Relaxed structures: amorphous Si10Al7Te83 oxide

A learned potential made each cell by melting and quenching, and DFT then relaxed it at 0 K.

A cell of the glass, with its volume free (Al2O67Si4Te28), relaxed in r2SCAN+rVV10:
101
Lattice="11.5693 0 0 0 11.5693 0 0 0 11.5693" pbc="T T T"
O 9.806 5.955 0.253
O 7.871 9.343 0.328
O 5.158 10.366 0.46
Te 2.349 3.732 0.838
O 1.556 5.389 0.838
O 1.598 8.227 0.813
O 4.078 1.246 1.32
O 4.184 4.215 1.335
O 10.718 2.614 1.407
Te 4.738 7.765 1.387
Te 6.885 10.432 1.686
Te 9.162 6.413 2.043
O 10.241 8.148 1.954
O 5.86 6.207 2.122
O 8.656 4.401 2.216
O 10.5 10.93 2.169
O 6.121 8.737 2.274
O 3.474 8.973 2.395
Te 0.884 11.515 2.436
O 3.475 6.566 2.483
Te 1.916 7.97 2.874
Te 9.87 3.232 3.021
Te 4.666 4.981 3.026
O 8.535 1.885 3.118
O 10.652 5.771 3.086
Te 4.187 1.007 3.174
O 6.146 3.396 3.232
O 0.934 9.738 3.175
O 8.15 9.762 3.156
O 5.497 11.214 3.22
Te 9.991 9.491 3.316
O 2.618 0.008 3.444
O 2.62 3.739 3.442
O 0.168 1.091 3.76
Te 6.977 2.221 4.427
O 9.166 7.093 4.582
O 2.753 8.06 4.801
Al 10.828 6.248 4.866
O 0.942 5.548 4.979
Te 1.838 3.791 5.16
Al 11.083 0.735 5.347
O 8.164 3.454 5.299
O 9.608 11.37 5.329
O 6.6 7.91 5.401
O 0.012 7.802 5.462
Te 5.553 9.725 5.484
O 4.746 0.021 5.722
O 3.222 4.822 5.899
O 7.178 10.569 5.937
O 2.869 2.001 6.038
O 10.574 2.322 5.954
O 5.593 2.717 6.038
Te 7.947 6.747 5.958
Te 1.708 7.434 6.238
O 0.685 11.452 6.218
O 10.095 5.456 6.426
Si 8.529 11.234 6.514
Te 5.203 4.598 6.662
O 8.123 1.215 6.997
Te 4.192 1.233 7.079
Te 9.158 2.826 7.062
O 1.733 9.164 7.127
O 8.745 7.892 7.245
O 5.139 9.178 7.253
Si 1.481 10.753 7.379
O 2.937 11.379 7.713
O 4.482 6.294 7.847
O 9.088 10.463 7.802
O 0.226 4.312 8.05
O 6.69 4.734 8.004
Si 10.691 5.503 7.975
O 4.261 3.697 8.081
Te 10.291 8.774 8.065
O 11.341 6.96 8.23
O 10.349 1.958 8.63
O 0.558 10.979 8.734
Te 4.187 9.32 8.987
Te 0.56 2.541 9.082
O 9.529 5.345 9.118
Te 6.292 6.396 9.133
Te 3.311 5.186 9.155
O 5.217 10.874 9.303
O 9.419 8.593 9.717
O 5.409 8.236 9.916
O 0.75 8.753 9.936
O 4.95 5.431 10.17
Te 8.196 10.238 10.213
O 2.73 6.918 10.256
O 11.314 3.533 10.528
O 2.75 10.711 10.544
O 0.472 1.234 10.629
O 2.839 3.68 10.551
Si 8.91 5.22 10.63
Te 0.887 10.632 10.614
O 7.441 5.91 10.655
O 9.693 11.164 10.673
Te 5.013 0.397 11.003
O 8.735 3.632 10.964
Te 0.998 7.113 10.991
O 6.894 0.545 11.073
Te 10.003 2.176 11.189

A cell of the glass, with its volume free (Al2O65Si3Te28), relaxed in r2SCAN+rVV10:
98
Lattice="11.4477 0 0 0 11.4477 0 0 0 11.4477" pbc="T T T"
Te 11.085 11.324 0.052
O 9.436 1.53 0.157
O 2.536 8.549 0.263
O 4.374 0.349 0.405
Te 3.513 3.169 0.478
O 9.529 10.347 0.456
O 5.578 7.879 0.555
O 1.117 6.129 0.657
O 6.181 5.481 0.951
O 2.464 1.875 1.323
O 10.714 3.771 1.328
O 9.535 6.425 1.289
Te 2.049 7.341 1.719
Al 3.585 0.551 2.003
O 3.508 4.26 2.017
Te 6.498 7.197 2.077
O 0.548 8.326 2.191
Te 9.251 4.554 2.462
O 7.171 9.38 2.457
O 4.559 10.544 2.749
O 4.775 1.74 2.832
O 2.118 11.193 2.772
O 8.915 2.689 3.166
Te 9.629 0.885 3.307
O 5.062 7.203 3.261
Te 5.187 3.49 3.441
Te 6.3 10.643 3.458
O 11.389 1.502 3.654
O 10.469 5.072 3.72
O 10.839 10.403 3.678
Te 10.385 8.577 3.762
Te 1.84 3.613 3.861
O 7.291 5.464 3.98
O 1.687 5.812 4.044
Te 1.377 0.179 4.426
Te 3.76 8.929 4.351
O 3.657 3.94 4.524
O 2.401 1.782 4.572
O 5.587 9.458 4.815
O 0.347 8.024 4.923
O 8.966 0.744 5.054
O 6.041 2.857 5.056
O 9.126 8.8 5.233
O 3.08 10.384 5.337
Te 0.383 5.863 5.447
Te 7.216 6.605 5.455
O 1.019 3.928 5.577
O 3.895 7.814 5.974
Te 5.668 1.231 6.18
Te 9.146 2.449 6.404
O 8.531 5.648 6.404
O 5.778 5.813 6.488
Te 3.772 5.96 6.518
O 1.659 6.37 6.83
O 7.404 1.704 6.934
O 7.229 10.125 6.851
O 4.318 2.294 7.045
O 10.37 1.351 7.246
Te 9.04 9.674 7.168
Te 1.173 8.846 7.388
O 8.309 7.927 7.637
O 0.624 10.62 7.603
O 10.937 8.173 7.797
O 5.519 0.268 7.901
O 1.73 1.722 7.892
Te 5.514 9.807 8.022
O 8.916 3.442 8.132
Al 0.299 0.777 8.186
Si 3.176 2.273 8.252
Te 9.27 6.4 8.295
O 3.859 6.375 8.375
O 3.154 3.914 8.506
Te 6.961 3.794 8.581
O 7.664 5.585 9
O 1.943 8.554 9.163
O 8.99 10.246 9.205
O 6.582 9.111 9.387
O 4.36 10.283 9.544
O 3.72 1.523 9.601
O 7.164 2.082 9.568
Te 2.476 5.347 9.599
O 11.172 0.733 9.84
O 5.83 4.282 10.117
O 9.152 7.36 10.059
Si 3.791 0.078 10.392
O 10.747 5.297 10.378
Si 1.81 9.407 10.546
O 2.246 10.975 10.565
Te 5.711 6.219 10.682
Te 7.987 9.704 10.704
O 0.215 9.617 10.802
Te 10.373 3.422 10.935
O 2.042 3.853 10.893
O 3.795 5.792 10.939
O 8.517 3.779 11.082
O 7.163 11.422 11.076
Te 7.536 1.866 11.402
Te 10.638 6.979 11.355

A cell of the glass, with its volume free (Al2O65Si3Te28), relaxed in r2SCAN+rVV10:
98
Lattice="11.4753 0 0 0 11.4753 0 0 0 11.4753" pbc="T T T"
O 7.368 9.625 0.024
Al 7.666 0.047 0.314
Te 7.476 7.788 0.262
O 7.583 1.964 0.391
O 4.85 1.463 0.461
O 9.44 7.73 0.478
O 5.901 4.099 0.633
O 9.401 11.364 0.573
O 8.555 4.668 0.834
O 3.054 11.109 0.805
Si 10.835 0.358 1.11
Te 1.318 6.407 1.24
O 0.15 10.564 1.735
O 0.613 8.171 1.759
O 6.86 11.363 1.931
Te 4.351 0.636 2.078
O 11.174 5.609 2.102
O 2.932 7.241 2.074
O 10.666 1.569 2.195
Te 4.687 6.27 2.179
O 2.324 4.353 2.266
O 2.7 1.599 2.45
Te 7.416 4.062 2.407
O 5.459 7.99 2.481
O 6.771 5.777 2.666
O 5.217 2.099 3.177
Te 7.931 10.333 3.193
Te 0.251 9.386 3.292
O 9.101 4.3 3.488
Te 2.565 3.156 3.626
O 9.416 7.115 3.647
O 1.995 9.864 3.762
O 8.652 0.425 3.9
Te 10.486 5.585 3.859
O 4.224 5.86 4.04
Te 4.645 9.286 3.983
Te 10.519 1.538 4.138
O 0.767 2.712 4.16
O 6.303 10.236 4.283
O 11.418 11.394 4.268
O 0.943 7.283 4.402
O 6.543 3.795 4.607
Te 6.208 1.977 4.915
O 8.84 9.465 5.041
O 5.275 7.975 5.221
Si 4.456 6.555 5.492
Te 2.164 11.231 5.501
O 4.453 1.569 5.644
Te 8.628 7.673 5.563
O 3.85 10.24 5.584
O 1.127 5.143 6.013
Te 1.105 7.048 6.247
O 3.097 7.038 6.231
O 10.338 7.197 6.166
O 10.687 1.104 6.488
O 5.306 5.638 6.504
O 1.1 10.076 6.492
O 6.268 2.764 6.924
O 3.234 3.453 7.046
Te 6.81 4.595 7.132
Te 0.939 3.558 7.229
Te 10.368 10.91 7.175
O 2.644 0.632 7.368
O 10.607 3.995 7.516
O 8.307 8.324 7.465
Te 4.129 1.944 7.584
O 8.513 -0.001 7.759
O 5.688 10.827 7.816
Te 4.141 9.48 8.207
O 9.123 5.977 8.441
O 5.493 8.211 8.393
O 1.539 4.798 8.637
Si 8.85 7.497 8.76
Te 7.275 10.44 8.812
O 6.246 4.643 8.862
O 11.111 11.31 8.947
Al 9.868 4.538 8.974
O 0.762 2.413 9.172
O 10.133 8.38 9.291
O 3.167 7.99 9.415
Te 4.512 6.578 9.559
Te 1.205 0.618 9.735
O 8.709 3.365 9.731
O 3.469 2.878 9.818
O 7.657 7.483 9.882
O 4.215 10.32 9.98
O 7.053 0.315 10.097
Te 2.081 3.999 10.331
O 1.456 9.911 10.428
O 10.733 4.609 10.545
O 3.182 5.566 10.725
Te 6.046 2.672 10.944
O 0.535 7.209 10.934
O 5.273 7.257 11.15
Te 10.859 8.688 11.066
Te 3.057 9.482 11.31
O 0.25 0.994 11.355
Te 9.585 3.337 11.41

A cell of the glass, with its volume free (Al4O66Si3Te27), relaxed in r2SCAN+rVV10:
100
Lattice="11.5186 0 0 0 11.5186 0 0 0 11.5186" pbc="T T T"
O 7.388 2.153 0.025
O 10.965 2.008 0.248
O 2.858 7.259 0.167
Te 11.027 5.216 0.65
O 1.254 0.191 0.858
Te 5.614 2.518 0.876
O 9.639 6.431 0.931
O 8.845 11.277 0.858
O 6.867 6.264 1.053
O 8.138 8.606 1.328
Te 1.242 9.883 1.331
O 5.486 0.763 1.39
Si 0.547 1.567 1.383
O 10.942 9.725 1.685
O 1.609 2.68 1.752
Te 3.008 6.637 1.913
O 9.9 4.036 2.135
Al 9.182 9.938 2.058
O 6.579 3.225 2.426
Te 9.312 2.297 2.53
O 4.023 3.231 2.527
O 1.295 7.069 2.466
Te 8.047 7.066 2.461
O 3.898 8.173 2.528
O 11.015 1.355 2.637
O 6.226 9.888 3.025
Al 2.313 2.99 3.345
O 1.538 10.536 3.325
O 6.475 7.292 3.545
O 9.251 8.569 3.531
O 8.926 11 3.522
O 4.117 11.266 3.515
Te 5.987 0.155 3.56
Al 5.245 8.548 3.597
Te 5.244 3.793 3.904
O 0.916 4.053 3.955
O 2.215 1.452 4.239
Te 0.242 8.379 4.188
Si 2.623 11.424 4.153
O 9.313 2.554 4.402
O 3.293 3.92 4.745
O 11.111 6.625 4.706
O 5.418 2.198 4.802
Te 9.62 5.321 5.052
Te 8.878 9.874 5.067
O 4.568 8.55 5.22
O 1.706 8.16 5.327
O 6.284 11.033 5.414
Te 1.313 4.965 5.546
O 10.739 9.457 5.513
Te 10.671 1.322 5.604
O 2.741 10.792 5.673
O 9.322 0.065 6.022
O 8.175 4.323 6.208
O 10.951 4.668 6.23
O 8.868 6.753 6.184
Te 3.264 9.119 6.441
Te 3.35 2.643 6.632
O 1.552 3.371 6.627
O 0.407 0.428 6.9
Te 7.096 6.353 6.902
O 10.008 2.305 7.085
Te 5.74 0.197 7.21
O 4.333 4.198 7.158
O 7.064 2.079 7.462
O 4.564 10.199 7.508
O 7.16 8.071 7.71
Te 8.434 3.207 7.816
O 7.222 10.709 7.869
O 2.208 5.943 8.011
O 1.353 9.783 8.335
O 7.302 5.288 8.426
Te 11.383 10.975 8.435
O 3.008 2.184 8.454
Te 3.965 5.723 8.488
Si 7.273 9.323 8.759
O 10.801 8.191 8.996
O 5.337 0.514 9.347
O 3.763 8.016 9.384
O 0.593 0.774 9.595
Te 1.144 8.014 9.611
O 8.682 9.477 9.552
Te 3.562 0.118 9.832
O 9.216 1.127 9.84
O 6.124 9.312 9.872
Te 11.084 2.583 9.958
Al 2.845 3.045 9.979
O 3.779 4.533 9.956
O 8.479 6.926 10.052
O 5.729 6.54 10.24
O 1.203 3.444 10.357
Te 9.776 8.173 10.688
O 10.147 4.306 10.761
Te 7.247 5.641 10.787
Te 7.876 0.368 10.883
O 11.49 6.765 10.86
Te 4.752 8.436 10.911
O 0.741 9.428 10.857
O 3.48 1.677 10.955
O 3.871 10.264 11.162

A cell of the glass, with its volume free (Al2O67Si4Te28), relaxed in r2SCAN+rVV10:
101
Lattice="11.6019 0 0 0 11.6019 0 0 0 11.6019" pbc="T T T"
Te 6.359 8.821 0.189
O 8.613 2.89 0.32
Te 9.589 9.967 0.39
O 8.717 7.966 0.498
O 1.951 0.899 0.572
O 1.664 9.75 0.624
O 4.771 0.661 0.697
O 2.859 4.88 0.824
Si 7.534 3.987 0.863
O 7.953 5.527 1.052
O 11.136 8.101 1.249
Te 9.981 1.849 1.329
Te 9.735 6.602 1.367
Te 1.468 7.948 1.451
O 3.871 7.697 1.761
Te 1.694 11.158 1.984
O 4.009 2.725 2.058
O 6.352 9.258 2.064
O 11.511 11.491 2.129
O 6.819 3.439 2.204
O 8.797 0.886 2.307
O 9.983 3.574 2.494
Te 5.466 1.554 2.638
Te 2.942 4.293 2.626
O 1.442 6.214 3.124
O 8.853 7.583 3.072
O 1.462 8.852 3.087
O 4.453 5.184 3.24
Te 4.764 7.738 3.389
Te 7.773 10.01 3.53
O 4.3 9.596 3.606
O 4.125 0.674 3.806
Si 9.935 3.995 4.046
O 6.62 11.412 4.015
Te 6.618 4.386 4.062
O 10.13 5.626 4.236
O 5.706 2.719 4.302
Si 9.323 7.002 4.502
O 8.401 3.644 4.616
Te 1.503 7.215 4.74
O 3.422 7.279 4.762
O 6.842 8.91 4.765
O 11.097 3.346 4.921
Te 4.538 10.848 5.035
O 2.631 10.538 5.204
O 10.263 8.101 5.259
O 9.074 10.444 5.264
O 8.061 6.634 5.474
O 2.224 3.016 5.627
O 0.188 10.239 5.602
O 1.347 5.626 5.825
Al 0.749 3.974 5.949
Si 10.34 9.617 5.931
O 6.241 4.534 5.997
Te 8.268 0.912 6.158
Te 1.484 11.485 6.422
O 3.533 0.84 6.72
O 5.475 7.848 6.683
Te 7.401 8.087 6.72
Te 3.627 2.707 6.86
O 6.947 11.33 6.962
O 9.866 0.735 7.105
Te 7.798 4.395 7.203
O 7.635 2.377 7.304
O 10.215 9.48 7.525
O 0.051 3.79 7.561
O 7.103 6.418 7.843
Te 4.944 6.347 7.874
O 3.063 7.256 7.929
O 1.894 10.299 7.857
O 4.655 10.153 8.088
O 2.573 2.998 8.362
O 0.723 1.066 8.458
O 6.313 4.117 8.494
O 9.631 7.082 8.592
O 7.216 9.17 8.732
Al 10.629 8.493 8.889
Te 6.543 10.889 8.884
Te 1.76 6.443 9.046
O 0.709 7.986 9.034
Te 0.581 2.818 9.064
O 8.232 0.342 9.222
Te 10.146 0.335 9.163
O 8.764 4.532 9.186
Te 3.248 9.986 9.288
O 10.284 2.206 9.505
O 5.216 7.023 9.609
O 5.239 1.907 9.699
O 3.556 4.926 9.729
O 3.226 0.202 9.838
Te 6.879 2.759 9.777
Te 8.624 6.248 9.94
O 10.208 9.378 10.334
O 2.616 7.11 10.683
O 5.039 9.815 10.933
O 10.172 6.011 11.043
Te 3.555 1.526 11.197
Te 4.139 5.951 11.155
O 9.892 0.216 11.296
O 6.381 3.958 11.254
O 7.682 10.195 11.432

A cell of the glass, with its volume free (Al2O65Si3Te28), relaxed in r2SCAN+rVV10:
98
Lattice="11.3792 0 0 0 11.3792 0 0 0 11.3792" pbc="T T T"
O 0.578 9.933 0.046
O 7.057 7.634 0.391
O 6.55 4.169 0.542
Si 10.72 5.037 0.502
O 2.161 3.108 0.707
O 9.563 3.951 0.715
Al 7.181 5.842 0.73
Te 4.72 3.746 0.787
Te 2.291 9.947 0.772
Te 8.63 0.002 0.933
O 4.95 1.863 0.94
O 2.107 0.484 0.998
O 1.701 7.293 0.961
O 6.718 11.335 1.068
O 11.198 2.006 1.627
O 8.364 1.852 1.719
O 5.494 6.229 1.726
O 0.121 5.225 1.933
Te 5.355 8.095 1.886
O 8.322 5.991 2.078
Te 1.641 1.942 2.161
Te 5.931 0.984 2.553
Te 9.576 2.993 2.609
O 2.748 5.312 2.646
Te 1.325 6.554 2.671
O 4.768 3.572 2.833
O 9.771 8.277 2.794
O 1.133 9.284 2.762
O 4.592 11.152 2.942
Te 10.959 10.213 3.159
O 3.882 8.011 3.258
O 6.759 8.097 3.265
Te 8.47 7.169 3.545
O 7.504 11.045 3.547
O 0.777 0.357 3.644
O 7.769 3.453 3.772
O 9.684 1.416 3.988
Te 4.266 4.924 4.061
O 0.478 2.989 4.427
Te 3.138 9.52 4.452
O 3.102 3.819 4.999
O 1.338 5.718 5.023
O 10.947 9.943 5.067
O 1.939 8.257 5.203
O 8.338 8.891 5.178
Te 11.067 1.462 5.283
O 5.676 4.112 5.421
Te 7.241 10.787 5.372
O 6.59 1.395 5.495
Te 7.317 3.18 5.56
Al 1.406 3.975 5.625
O 4.577 9.118 5.66
O 10.658 7.337 5.806
Te 3.414 1.417 6.082
O 2.701 11.081 6.126
Te 5.391 7.428 6.231
O 10.023 2.817 6.296
O 8.86 11.203 6.278
Te 1.113 6.996 6.427
Te 9.874 9.091 6.421
O 1.839 2.338 6.55
O 3.864 6.479 6.608
O 0.339 4.599 7.003
O 0.422 9.047 7.354
Si 10.567 3.622 7.613
O 4.14 1.766 7.871
O 5.831 8.196 7.855
O 8.651 1.976 8.294
O 6.577 4.223 8.348
O 9.294 4.431 8.323
O 4.69 10.672 8.349
Te 4.468 4.288 8.555
O 11.25 2.7 8.756
O 10.557 11.133 8.787
Te 8.554 0.244 8.936
O 2.426 4.053 9.191
Te 4.315 8.983 9.235
Te 0.462 9.747 9.205
O 6.543 1.07 9.381
O 8.057 7.941 9.367
Te 4.722 0.863 9.534
Te 7.939 3.674 9.549
O 1.839 7.399 9.534
O 4.517 5.844 9.585
Te 9.602 6.814 9.568
O 10.465 8.581 9.711
O 4.798 3.098 10.029
Te 1.252 2.915 10.116
O 5.9 9.405 10.224
O 8.08 5.567 10.376
O 3.205 10.258 10.435
Si 7.315 8.706 10.6
O 8.945 0.985 10.705
O 0.331 4.524 10.666
Te 2.752 6.412 10.793
O 8.313 9.897 11.017
O 4.008 7.805 11.203
O 10.28 6.537 11.341
